Relaxed structures from a DFT study of these cases:
- dimethylbis(methylcyclopentadienyl)hafnium adsorbed on a full inhibitor layer of bis(dimethylamino)dimethylsilane (bound by SiMe2(NMe2)2 + H* → SiC4H12N* + C2H7N; 2.1 per nm²) on amorphous SiO2 with 4.1 OH per nm²
- the reaction O-H* + Hf(MeCp)2Me2 → O-Hf(MeCp)2Me* + CH4 (Hf(MeCp)2Me2 = dimethylbis(methylcyclopentadienyl)hafnium) at a full inhibitor layer of bis(dimethylamino)dimethylsilane (bound by SiMe2(NMe2)2 + H* → SiC4H12N* + C2H7N; 2.1 per nm²) on amorphous SiO2 with 4.1 OH per nm²
- the reaction O-[C4H12NSi]* + Hf(MeCp)2Me2 → O-Hf(MeCp)2Me* + [C4H12NSi]Me (Hf(MeCp)2Me2 = dimethylbis(methylcyclopentadienyl)hafnium) at a full inhibitor layer of bis(dimethylamino)dimethylsilane (bound by SiMe2(NMe2)2 + H* → SiC4H12N* + C2H7N; 2.1 per nm²) on amorphous SiO2 with 4.1 OH per nm²
- dimethylbis(methylcyclopentadienyl)hafnium adsorbed on a full inhibitor layer of bis(dimethylamino)dimethylsilane (bound by SiMe2(NMe2)2 + H* → SiC4H12N* + C2H7N; 2.1 per nm²), less one molecule per cell, on amorphous SiO2 with 4.1 OH per nm²
- the reaction O-H* + Hf(MeCp)2Me2 → O-Hf(MeCp)2Me* + CH4 (Hf(MeCp)2Me2 = dimethylbis(methylcyclopentadienyl)hafnium) at a full inhibitor layer of bis(dimethylamino)dimethylsilane (bound by SiMe2(NMe2)2 + H* → SiC4H12N* + C2H7N; 2.1 per nm²), less one molecule per cell, on amorphous SiO2 with 4.1 OH per nm²
- the reaction O-[C4H12NSi]* + Hf(MeCp)2Me2 → O-Hf(MeCp)2Me* + [C4H12NSi]Me (Hf(MeCp)2Me2 = dimethylbis(methylcyclopentadienyl)hafnium) at a full inhibitor layer of bis(dimethylamino)dimethylsilane (bound by SiMe2(NMe2)2 + H* → SiC4H12N* + C2H7N; 2.1 per nm²), less one molecule per cell, on amorphous SiO2 with 4.1 OH per nm²

They can include metastable forms and reference structures, such as a clean host or a free molecule. Learned potentials proposed many of the starting structures, and made any amorphous part.

A slab (C21H50HfN2O60Si31), relaxed in r2SCAN+rVV10 with the first 34 atoms held:
165
Lattice="12.0481 0 0 -0.1842 12.0409 0 0 0 30" pbc="T T F"
H 6.495 8.504 6
H 1.397 2.37 6.221
H 5.891 4.253 6.189
H 11.44 11.547 6.235
O 0.269 11.591 6.618
O 0.771 2.226 6.933
O 8.161 3.645 7.092
H 10.633 4.226 7.212
Si 6.606 3.958 7.436
Si 6.571 8.685 7.449
Si 0.771 0.764 7.654
O 7.192 10.182 7.744
H 2.94 4.14 7.884
Si 9.444 3.98 8.027
O 5.941 2.668 8.148
O 7.549 7.546 8.092
O 5.076 8.57 8.086
O 2.237 0.405 8.21
O 6.488 5.182 8.481
O 9.145 0.083 8.704
O 11.695 0.874 8.784
O 9.067 5.368 8.81
O 3.884 10.753 8.875
O 9.703 2.679 8.951
Si 7.654 6.183 8.968
Si 7.948 10.878 9.001
Si 3.326 0.06 9.346
Si 10.2 1.178 9.301
Si 4.285 9.267 9.312
O 8.806 9.659 9.647
O 2.968 8.441 9.835
O 6.863 11.426 10.101
O 5.329 9.28 10.562
O 2.308 11.819 10.685
Si 3.014 4.296 9.334
O 3.036 5.893 9.461
O 4.481 1.16 9.666
Si 5.371 2.516 9.666
O 4.378 3.735 9.996
O 1.796 3.616 10.166
O 7.321 6.466 10.522
Si 2.851 7.02 10.573
O 6.579 2.666 10.759
O 10.351 1.073 10.906
Si 9.185 9.493 11.221
O 1.403 6.773 11.263
O 10.66 10.052 11.47
O 11.764 3.204 11.621
O 4.127 7.039 11.591
Si 1.33 3.31 11.693
O 9.008 7.983 11.75
Si 7.082 11.503 11.702
O 9.106 3.133 11.904
Si 4.966 8.406 11.919
O 7.966 0.869 11.972
Si 10.514 2.259 11.999
Si 7.616 2.431 11.986
Si 7.666 7.095 11.964
Si 2.016 0.305 12.133
O 8.141 10.359 12.112
O 2.036 1.937 12.221
O 0.307 11.885 12.316
O 6.404 7.973 12.515
O 1.709 4.582 12.658
Si 1.159 6.12 12.734
O 5.832 11.395 12.718
Si 11.443 10.638 12.757
O 3.993 9.272 12.868
O 7.95 5.962 13.058
O 0.358 9.41 13.184
O 11.692 6.132 13.324
O 2.731 11.618 13.266
O 10.791 1.73 13.493
O 7.04 2.775 13.457
H 9.347 3.882 13.594
H 5.138 5.318 13.722
O 1.935 7.188 13.701
O 10.401 11.19 13.881
Si 3.366 10.293 13.961
H 7.876 10.294 14.212
Si 1.152 8.515 14.275
Si 5.921 11.349 14.379
O 9.34 4.256 14.487
Si 8.569 5.683 14.533
Si 10.236 0.624 14.567
O 8.646 0.935 14.613
H 4.957 3.881 14.717
C 4.828 4.964 14.709
Si 7.348 1.88 14.815
H 3.763 5.181 14.808
O 7.122 10.356 14.809
Si 11.28 6.55 14.872
O 9.684 6.811 14.911
O 2.278 9.501 14.877
O 4.542 10.744 14.947
O 6.146 0.809 14.957
H 5.995 8.12 15.098
O 0.014 7.934 15.256
H 2.189 3.69 15.604
O 7.441 5.624 15.67
O 11.749 5.442 15.922
H 4.434 7.876 15.889
H 10.308 9.606 15.909
O 10.798 0.672 16.05
Si 5.807 5.846 16.016
H 2.626 6.632 16.039
C 5.504 7.671 15.963
O 7.344 2.796 16.132
H 7.62 3.719 16.051
H 0.858 2.797 16.332
C 1.628 3.546 16.533
H 5.87 8.205 16.841
H 0.611 10.596 16.779
H 4.625 3.403 16.943
C 10.591 9.769 16.936
H 7.682 11.121 16.92
Si 0.885 5.174 17.043
C 2.191 6.497 17.03
H 7.978 8.923 17.044
H 2.321 3.138 17.268
H 1.784 7.455 17.363
C 11.829 10.279 17.394
H 7.655 0.719 17.557
H 11.225 2.95 17.627
N 5.507 5.203 17.572
H 3.018 6.226 17.695
C 7.95 11.794 17.735
C 4.991 3.879 17.85
H 10.21 5.627 17.849
Hf 10.165 12.038 17.917
C 8.474 8.765 18.001
H 8.652 7.69 18.107
C 9.774 9.486 18.053
H 1.554 1.087 18.318
H 5.76 3.224 18.279
H 8.696 2.633 18.365
C 10.893 2.352 18.456
H 6.408 6.839 18.538
H 4.161 3.938 18.569
N 0.082 5.18 18.559
H 7.501 11.389 18.649
C 10.779 5.647 18.779
C 6.047 5.835 18.758
H 7.796 9.075 18.798
C 11.767 10.356 18.801
C 9.553 2.191 18.85
H 6.885 5.26 19.18
H 10.76 6.676 19.171
C 10.491 9.886 19.207
C 1.163 1.444 19.273
C 11.717 1.545 19.288
H 0.503 10.713 19.45
H 1.616 2.419 19.461
H 10.263 4.999 19.499
H 5.279 5.918 19.539
H 1.876 4.77 19.57
C 0.851 5.09 19.779
C 9.523 1.284 19.938
H 1.509 0.766 20.054
C 10.851 0.904 20.216
H 10.133 9.813 20.224
H 0.909 6.055 20.303
H 8.639 0.935 20.449
H 0.408 4.359 20.469
H 11.168 0.221 20.99

A slab (C22H54HfN2O60Si31), relaxed in r2SCAN+rVV10 with the first 34 atoms held:
170
Lattice="12.0481 0 0 -0.1842 12.0409 0 0 0 30" pbc="T T F"
H 6.495 8.504 6
H 1.397 2.37 6.221
H 5.891 4.253 6.189
H 11.44 11.547 6.236
O 0.269 11.591 6.618
O 0.771 2.226 6.933
O 8.161 3.645 7.092
H 10.633 4.226 7.212
Si 6.606 3.958 7.436
Si 6.571 8.685 7.449
Si 0.771 0.764 7.654
O 7.192 10.182 7.744
H 2.94 4.14 7.884
Si 9.444 3.98 8.027
O 5.941 2.668 8.148
O 7.549 7.546 8.092
O 5.076 8.57 8.086
O 2.237 0.405 8.21
O 6.488 5.182 8.481
O 9.145 0.083 8.704
O 11.695 0.874 8.784
O 9.067 5.368 8.81
O 3.884 10.753 8.875
O 9.703 2.679 8.951
Si 7.654 6.183 8.968
Si 7.948 10.878 9.001
Si 3.326 0.06 9.346
Si 10.2 1.178 9.301
Si 4.285 9.267 9.312
O 8.806 9.659 9.647
O 2.968 8.441 9.835
O 6.863 11.426 10.101
O 5.329 9.28 10.562
O 2.308 11.819 10.685
Si 3.021 4.295 9.33
O 3.019 5.89 9.467
O 4.474 1.163 9.661
Si 5.366 2.513 9.662
O 4.39 3.746 9.992
O 1.813 3.583 10.144
O 7.313 6.457 10.522
Si 2.849 7.022 10.575
O 6.562 2.629 10.766
O 10.344 1.083 10.9
Si 9.182 9.483 11.226
O 1.402 6.791 11.274
O 11.744 3.262 11.539
O 10.649 10.035 11.531
O 4.13 7.036 11.585
Si 1.315 3.308 11.664
O 9.002 7.97 11.74
Si 7.084 11.497 11.705
O 9.065 3.163 11.844
Si 10.489 2.328 11.922
Si 4.965 8.404 11.92
O 7.97 0.86 12.022
Si 7.599 2.423 11.991
Si 7.66 7.085 11.965
Si 2.002 0.28 12.141
O 8.133 10.346 12.112
O 1.968 1.916 12.216
O 0.314 11.813 12.357
O 6.401 7.966 12.521
O 1.715 4.577 12.624
Si 1.172 6.118 12.739
O 5.831 11.374 12.717
Si 11.406 10.617 12.839
O 3.992 9.259 12.876
O 7.951 5.959 13.064
O 11.714 6.107 13.344
O 2.735 11.603 13.269
O 10.771 1.82 13.411
O 0.224 9.36 13.37
O 7.041 2.782 13.463
H 9.295 3.857 13.608
O 1.94 7.182 13.716
H 5.031 5.563 13.782
O 10.361 11.268 13.915
Si 3.363 10.276 13.973
H 7.916 10.318 14.262
Si 1.134 8.462 14.37
Si 5.929 11.349 14.376
Si 10.284 0.74 14.523
O 9.247 4.203 14.509
Si 8.551 5.673 14.545
H 4.838 4.071 14.698
O 8.715 1.056 14.758
Si 7.342 1.923 14.847
C 4.746 5.157 14.757
O 7.154 10.402 14.846
O 6.178 0.807 14.944
H 0.989 2.627 14.917
H 3.697 5.416 14.912
Si 11.305 6.44 14.916
O 9.718 6.743 14.916
O 2.281 9.476 14.893
O 4.553 10.736 14.945
H 2.362 3.692 15.233
H 5.993 8.27 15.342
O 0.099 7.763 15.403
C 1.577 3.1 15.706
O 7.417 5.676 15.677
O 11.685 5.201 15.846
O 11.119 0.872 15.878
H 7.499 3.751 16.124
Si 5.799 5.912 16.083
O 7.212 2.83 16.159
C 5.538 7.743 16.183
H 4.467 7.963 16.179
H 2.063 2.302 16.274
H 11.124 1.755 16.373
H 9.927 10.367 16.398
Si 0.472 4.139 16.77
H 8.244 8.329 16.866
H 4.258 3.631 16.963
H 9.672 4.304 17.111
H 5.949 8.176 17.099
C 10.054 9.597 17.143
H 6.884 10.428 17.235
C 9.165 8.521 17.395
H 1.138 9.846 17.436
H 8.918 0.313 17.452
N 11.324 3.054 17.471
H 0.132 11.291 17.5
N 5.53 5.175 17.598
H 2.183 5.699 17.632
C 4.841 3.921 17.836
C 10.04 3.629 17.881
H 9.301 2.834 18.02
C 11.166 9.479 18.008
C 0.336 10.34 17.994
H 5.54 3.106 18.057
C 1.368 5.115 18.069
C 7.165 10.929 18.147
H 0.774 1.774 18.242
C 8.148 11.943 18.262
C 9.726 7.732 18.423
C 11.851 2.181 18.528
H 0.679 5.816 18.548
H 6.81 6.556 18.541
H 11.174 1.335 18.68
H 4.155 4.025 18.685
C 6.308 5.607 18.744
H 10.125 4.187 18.824
H 1.801 4.478 18.842
C 10.945 8.334 18.813
H 9.284 6.851 18.862
H 7.081 4.87 19.011
H 0.71 10.533 19
Hf 9.071 9.953 19.405
C 6.647 10.683 19.438
H 11.96 2.71 19.484
C 8.404 0.279 19.624
H 5.67 5.75 19.624
H 11.594 7.996 19.609
H 5.894 9.951 19.693
H 9.062 1.024 20.047
H 11.161 11.718 20.326
C 7.291 11.546 20.359
H 7.476 7.841 20.558
C 10.604 10.882 20.762
C 8.276 8.496 20.92
H 11.344 10.142 21.084
H 9.086 7.845 21.266
H 10.116 11.271 21.663
H 7.882 9.02 21.796
C 6.993 11.669 21.816
H 6.53 0.49 22
H 6.48 10.785 22.191
H 7.901 11.813 22.404

A slab (C22H54HfN2O60Si31), relaxed in r2SCAN+rVV10 with the first 34 atoms held:
170
Lattice="12.0481 0 0 -0.1842 12.0409 0 0 0 30" pbc="T T F"
H 6.495 8.504 6
H 1.397 2.37 6.221
H 5.891 4.253 6.189
H 11.44 11.547 6.236
O 0.269 11.591 6.618
O 0.771 2.226 6.933
O 8.161 3.645 7.092
H 10.633 4.226 7.212
Si 6.606 3.958 7.436
Si 6.571 8.685 7.449
Si 0.771 0.764 7.654
O 7.192 10.182 7.744
H 2.94 4.14 7.884
Si 9.444 3.98 8.027
O 5.941 2.668 8.148
O 7.549 7.546 8.092
O 5.076 8.57 8.086
O 2.237 0.405 8.21
O 6.488 5.182 8.481
O 9.145 0.083 8.704
O 11.695 0.874 8.784
O 9.067 5.368 8.81
O 3.884 10.753 8.875
O 9.703 2.679 8.951
Si 7.654 6.183 8.968
Si 7.948 10.878 9.001
Si 3.326 0.06 9.346
Si 10.2 1.178 9.301
Si 4.285 9.267 9.312
O 8.806 9.659 9.647
O 2.968 8.441 9.835
O 6.863 11.426 10.101
O 5.329 9.28 10.562
O 2.308 11.819 10.685
Si 3.019 4.296 9.33
O 3.012 5.89 9.47
O 4.473 1.164 9.661
Si 5.365 2.515 9.662
O 4.389 3.748 9.991
O 1.813 3.581 10.145
O 7.319 6.454 10.525
Si 2.846 7.024 10.578
O 6.56 2.632 10.766
O 10.343 1.08 10.899
Si 9.184 9.486 11.226
O 1.401 6.797 11.281
O 11.743 3.262 11.537
O 10.653 10.034 11.532
O 4.13 7.035 11.584
Si 1.314 3.309 11.665
O 9.003 7.973 11.741
Si 7.084 11.499 11.704
O 9.066 3.164 11.838
Si 10.489 2.327 11.918
Si 4.966 8.403 11.92
O 7.967 0.863 12.021
Si 7.599 2.426 11.99
Si 7.664 7.086 11.968
Si 2.004 0.279 12.142
O 8.136 10.351 12.111
O 1.966 1.916 12.217
O 0.317 11.809 12.362
O 6.402 7.965 12.519
O 1.71 4.58 12.624
Si 1.169 6.122 12.745
O 5.83 11.376 12.713
Si 11.408 10.613 12.842
O 3.993 9.258 12.877
O 7.961 5.969 13.075
O 2.741 11.604 13.268
O 10.771 1.814 13.405
O 11.711 6.113 13.353
O 0.225 9.357 13.376
O 7.046 2.79 13.463
H 9.305 3.859 13.581
O 1.938 7.181 13.726
H 5.012 5.581 13.832
O 10.359 11.262 13.917
Si 3.366 10.275 13.975
H 7.937 10.358 14.264
Si 1.136 8.465 14.382
Si 5.932 11.353 14.372
Si 10.282 0.736 14.517
O 9.286 4.202 14.484
Si 8.57 5.66 14.547
O 8.714 1.054 14.753
Si 7.344 1.924 14.844
H 4.809 4.103 14.768
C 4.74 5.191 14.816
O 7.164 10.413 14.837
O 6.175 0.812 14.937
H 0.993 2.607 14.896
Si 11.314 6.441 14.929
O 2.284 9.48 14.896
O 4.56 10.733 14.944
H 3.698 5.471 14.993
O 9.723 6.736 14.952
H 2.364 3.68 15.196
H 5.982 8.212 15.21
O 0.099 7.768 15.414
C 1.588 3.084 15.678
O 7.439 5.619 15.683
O 11.123 0.878 15.867
O 11.709 5.201 15.852
H 7.492 3.759 16.111
Si 5.839 5.931 16.112
H 2.084 2.291 16.242
O 7.224 2.831 16.157
C 5.696 7.774 16.168
H 11.131 1.762 16.36
H 4.674 8.089 16.393
H 8.78 8.912 16.615
Si 0.496 4.122 16.755
H 6.354 8.218 16.919
H 10.638 10.845 16.904
H 4.325 3.648 17.032
H 9.704 4.318 17.112
H 6.917 10.463 17.215
H 8.925 0.375 17.418
C 9.551 8.946 17.369
N 11.342 3.046 17.46
C 10.529 9.961 17.515
N 5.554 5.239 17.645
H 2.222 5.667 17.619
C 10.063 3.629 17.874
C 4.901 3.968 17.9
H 9.315 2.843 18.001
H 5.623 3.176 18.132
C 1.411 5.077 18.055
C 7.175 10.989 18.121
H 0.78 1.744 18.214
C 8.137 12.029 18.226
C 9.792 7.971 18.365
C 11.862 2.157 18.508
H 9.214 7.072 18.532
H 0.726 5.771 18.55
H 6.779 6.672 18.578
C 11.361 9.605 18.601
H 11.177 1.316 18.655
H 4.214 4.066 18.749
H 10.153 4.175 18.825
H 1.848 4.429 18.817
C 6.307 5.711 18.791
H 0.148 10.18 18.972
H 7.101 5.005 19.079
C 10.912 8.373 19.134
H 5.454 8.989 19.074
C 6.588 10.788 19.393
H 11.979 2.676 19.468
Hf 9.061 10.118 19.501
H 4.499 10.392 19.534
C 8.341 0.419 19.57
H 5.655 5.848 19.662
C 5.448 9.877 19.707
H 8.98 1.18 19.99
H 0.525 7.438 20.111
C 11.513 7.634 20.286
C 7.218 11.685 20.289
H 11.012 6.678 20.442
H 7.418 7.941 20.448
H 10.973 11.943 20.648
H 5.468 9.553 20.747
C 8.169 8.6 20.894
C 10.396 11.092 21.028
H 11.444 8.199 21.218
H 8.948 7.952 21.31
H 7.02 11.752 21.349
H 11.122 10.386 21.445
H 7.682 9.107 21.735
H 9.79 11.47 21.859

A slab (C22H54HfN2O60Si31), relaxed in r2SCAN+rVV10 with the first 34 atoms held:
170
Lattice="12.0481 0 0 -0.1842 12.0409 0 0 0 30" pbc="T T F"
H 6.495 8.504 6
H 1.397 2.37 6.221
H 5.891 4.253 6.189
H 11.44 11.547 6.236
O 0.269 11.591 6.618
O 0.771 2.226 6.933
O 8.161 3.645 7.092
H 10.633 4.226 7.212
Si 6.606 3.958 7.436
Si 6.571 8.685 7.449
Si 0.771 0.764 7.654
O 7.192 10.182 7.744
H 2.94 4.14 7.884
Si 9.444 3.98 8.027
O 5.941 2.668 8.148
O 7.549 7.546 8.092
O 5.076 8.57 8.086
O 2.237 0.405 8.21
O 6.488 5.182 8.481
O 9.145 0.083 8.704
O 11.695 0.874 8.784
O 9.067 5.368 8.81
O 3.884 10.753 8.875
O 9.703 2.679 8.951
Si 7.654 6.183 8.968
Si 7.948 10.878 9.001
Si 3.326 0.06 9.346
Si 10.2 1.178 9.301
Si 4.285 9.267 9.312
O 8.806 9.659 9.647
O 2.968 8.441 9.835
O 6.863 11.426 10.101
O 5.329 9.28 10.562
O 2.308 11.819 10.685
Si 3.021 4.295 9.329
O 3.016 5.89 9.467
O 4.473 1.164 9.661
Si 5.366 2.514 9.663
O 4.39 3.747 9.992
O 1.813 3.579 10.14
O 7.317 6.454 10.526
Si 2.846 7.022 10.575
O 6.558 2.628 10.772
O 10.343 1.082 10.899
Si 9.181 9.481 11.227
O 1.399 6.793 11.272
O 11.742 3.265 11.531
O 10.649 10.032 11.533
O 4.128 7.036 11.584
Si 1.313 3.309 11.659
O 8.998 7.969 11.744
Si 7.083 11.497 11.705
O 9.062 3.165 11.837
Si 10.487 2.331 11.915
Si 4.963 8.404 11.919
O 7.968 0.859 12.025
Si 7.598 2.423 11.995
Si 7.656 7.084 11.972
Si 2.003 0.279 12.142
O 8.134 10.348 12.111
O 1.964 1.917 12.215
O 0.316 11.81 12.358
O 6.397 7.968 12.521
O 1.715 4.579 12.617
Si 1.17 6.121 12.738
O 5.829 11.374 12.714
Si 11.408 10.614 12.84
O 3.985 9.258 12.872
O 7.938 5.965 13.083
O 11.715 6.105 13.347
O 2.74 11.606 13.271
O 10.772 1.821 13.401
O 0.227 9.358 13.369
O 7.049 2.779 13.472
H 9.305 3.867 13.577
O 1.939 7.186 13.711
O 10.366 11.265 13.919
Si 3.363 10.274 13.974
H 4.905 6.197 14.119
H 7.94 10.352 14.271
Si 1.136 8.464 14.373
Si 5.934 11.34 14.372
Si 10.297 0.742 14.517
O 9.281 4.204 14.483
Si 8.565 5.662 14.55
H 4.746 4.552 14.722
O 8.727 1.043 14.764
O 7.157 10.386 14.833
O 6.191 0.795 14.945
Si 7.356 1.914 14.853
H 1.046 2.668 14.893
Si 11.308 6.444 14.919
O 9.72 6.748 14.919
O 2.281 9.479 14.896
O 4.561 10.721 14.945
C 4.701 5.605 15.014
H 2.378 3.798 15.16
H 3.681 5.837 15.326
O 0.104 7.763 15.405
C 1.638 3.171 15.661
O 7.461 5.62 15.709
O 11.16 0.893 15.853
O 11.683 5.207 15.855
H 6.347 8.401 15.907
H 7.452 3.758 16.12
H 2.18 2.4 16.214
O 7.246 2.814 16.169
Si 5.943 6.002 16.331
H 11.187 1.775 16.351
H 8.814 9.136 16.413
Si 0.519 4.165 16.754
C 6.016 7.801 16.759
H 10.847 10.868 16.81
H 4.104 3.882 16.951
H 9.719 4.241 17.131
H 5.031 8.167 17.06
C 9.615 9.026 17.127
C 10.68 9.941 17.339
H 7.044 10.592 17.271
H 9.174 0.387 17.473
N 11.414 3.041 17.463
H 2.163 5.801 17.601
H 6.706 7.995 17.584
N 5.689 5.031 17.709
H 5.344 2.945 17.796
C 4.794 3.893 17.793
C 10.121 3.581 17.897
H 9.407 2.767 18.049
C 9.799 7.941 18.01
C 1.403 5.156 18.05
H 9.148 7.086 18.112
H 1.6 9.564 18.131
H 0.925 1.814 18.192
C 7.377 11.062 18.183
C 11.535 9.412 18.336
C 8.405 12.033 18.291
C 11.987 2.17 18.497
H 11.351 1.291 18.641
H 0.694 5.802 18.572
H 0.821 11.066 18.621
H 4.2 3.948 18.714
H 7.282 5.944 18.74
H 10.205 4.143 18.838
H 1.904 4.526 18.787
C 6.608 5.09 18.83
C 10.967 8.191 18.769
C 0.8 9.983 18.751
H 7.22 4.178 18.894
Hf 9.255 9.976 19.38
H 0.037 2.685 19.462
C 6.875 10.821 19.483
H 11.348 7.573 19.57
C 8.709 0.339 19.658
H 6.092 10.122 19.739
H 6.069 5.197 19.78
H 1.032 9.759 19.792
H 9.413 1.04 20.083
H 7.394 7.885 20.061
C 7.578 11.636 20.401
C 8.236 8.363 20.572
H 11.344 11.454 20.699
H 8.938 7.567 20.844
C 10.66 10.65 20.994
H 11.283 9.813 21.328
H 7.834 8.779 21.503
H 10.105 11.012 21.865
C 7.325 11.744 21.867
H 6.656 0.36 22.06
H 7.096 10.775 22.312
H 8.37 0.123 22.388

A slab (C8H34N2O60Si31), relaxed in r2SCAN+rVV10 with the first 34 atoms held:
135
Lattice="12.0481 0 0 -0.1842 12.0409 0 0 0 27.5" pbc="T T F"
H 6.495 8.504 6
H 1.397 2.37 6.221
H 5.891 4.253 6.189
H 11.44 11.547 6.235
O 0.269 11.591 6.618
O 0.771 2.226 6.933
O 8.161 3.645 7.092
H 10.633 4.226 7.212
Si 6.606 3.958 7.436
Si 6.571 8.685 7.449
Si 0.771 0.764 7.654
O 7.192 10.182 7.743
H 2.94 4.14 7.884
Si 9.444 3.98 8.027
O 5.941 2.668 8.148
O 7.549 7.546 8.092
O 5.076 8.57 8.086
O 2.237 0.405 8.21
O 6.488 5.182 8.481
O 9.145 0.083 8.704
O 11.695 0.874 8.784
O 9.067 5.368 8.81
O 3.884 10.753 8.875
O 9.703 2.679 8.951
Si 7.654 6.183 8.968
Si 7.948 10.878 9
Si 3.326 0.06 9.347
Si 10.2 1.178 9.301
Si 4.285 9.267 9.312
O 8.806 9.659 9.647
O 2.968 8.441 9.835
O 6.863 11.426 10.101
O 5.329 9.28 10.562
O 2.308 11.819 10.685
Si 3.018 4.295 9.33
O 3.009 5.889 9.473
O 4.473 1.164 9.662
Si 5.365 2.515 9.663
O 4.388 3.748 9.991
O 1.811 3.581 10.144
O 7.318 6.455 10.525
Si 2.846 7.025 10.578
O 6.558 2.634 10.772
O 10.342 1.075 10.899
Si 9.186 9.486 11.224
O 1.401 6.802 11.282
O 11.742 3.254 11.54
O 10.658 10.032 11.522
O 4.129 7.036 11.585
Si 1.312 3.306 11.663
O 9.007 7.972 11.736
Si 7.086 11.493 11.707
O 9.068 3.159 11.839
Si 10.489 2.317 11.924
Si 4.967 8.404 11.92
O 7.964 0.86 12.022
Si 7.601 2.423 11.992
Si 7.666 7.09 11.965
Si 2.004 0.28 12.141
O 8.143 10.351 12.109
O 1.97 1.918 12.217
O 0.315 11.814 12.356
O 6.403 7.964 12.518
O 1.703 4.58 12.622
Si 1.164 6.121 12.742
O 5.838 11.366 12.725
Si 11.413 10.611 12.831
O 3.992 9.257 12.877
O 7.968 5.972 13.07
O 11.703 6.119 13.345
O 2.737 11.604 13.268
O 10.769 1.802 13.409
O 0.24 9.354 13.351
O 7.063 2.786 13.472
H 9.306 3.863 13.571
O 1.933 7.172 13.732
H 5.022 5.622 13.779
O 10.369 11.247 13.915
Si 3.365 10.277 13.973
Si 1.136 8.466 14.37
H 7.98 10.414 14.416
Si 5.936 11.343 14.386
Si 10.298 0.718 14.526
O 9.311 4.216 14.471
Si 8.572 5.662 14.542
H 4.815 4.114 14.666
C 4.741 5.2 14.748
O 8.725 1.026 14.758
Si 7.364 1.91 14.846
O 6.184 0.809 14.939
H 0.981 2.64 14.877
H 3.697 5.472 14.919
Si 11.308 6.449 14.919
O 2.282 9.479 14.893
O 7.139 10.391 14.882
O 4.553 10.737 14.946
O 9.717 6.743 14.966
H 2.363 3.705 15.15
H 6.004 8.223 15.283
O 0.082 7.787 15.402
C 1.594 3.113 15.647
O 7.431 5.602 15.666
O 11.156 0.855 15.864
O 11.712 5.222 15.856
H 7.485 3.756 16.101
Si 5.825 5.903 16.077
H 2.095 2.314 16.199
O 7.265 2.815 16.162
C 5.66 7.738 16.198
H 11.168 1.731 16.355
H 4.616 8.02 16.357
Si 0.516 4.144 16.744
H 4.159 3.696 16.92
H 6.246 8.166 17.014
H 9.708 4.266 17.102
N 11.388 3.056 17.466
N 5.542 5.132 17.575
H 2.241 5.705 17.587
C 4.806 3.9 17.772
H 5.475 3.04 17.901
C 10.093 3.603 17.874
H 9.373 2.791 18.01
C 1.443 5.106 18.034
H 0.857 1.791 18.213
C 11.937 2.191 18.516
H 6.943 6.378 18.532
H 0.767 5.79 18.553
H 11.268 1.343 18.683
H 4.174 3.98 18.665
C 6.387 5.456 18.709
H 10.162 4.163 18.818
H 1.903 4.457 18.78
H 7.117 4.657 18.908
H 0.012 2.726 19.467
H 5.788 5.593 19.618
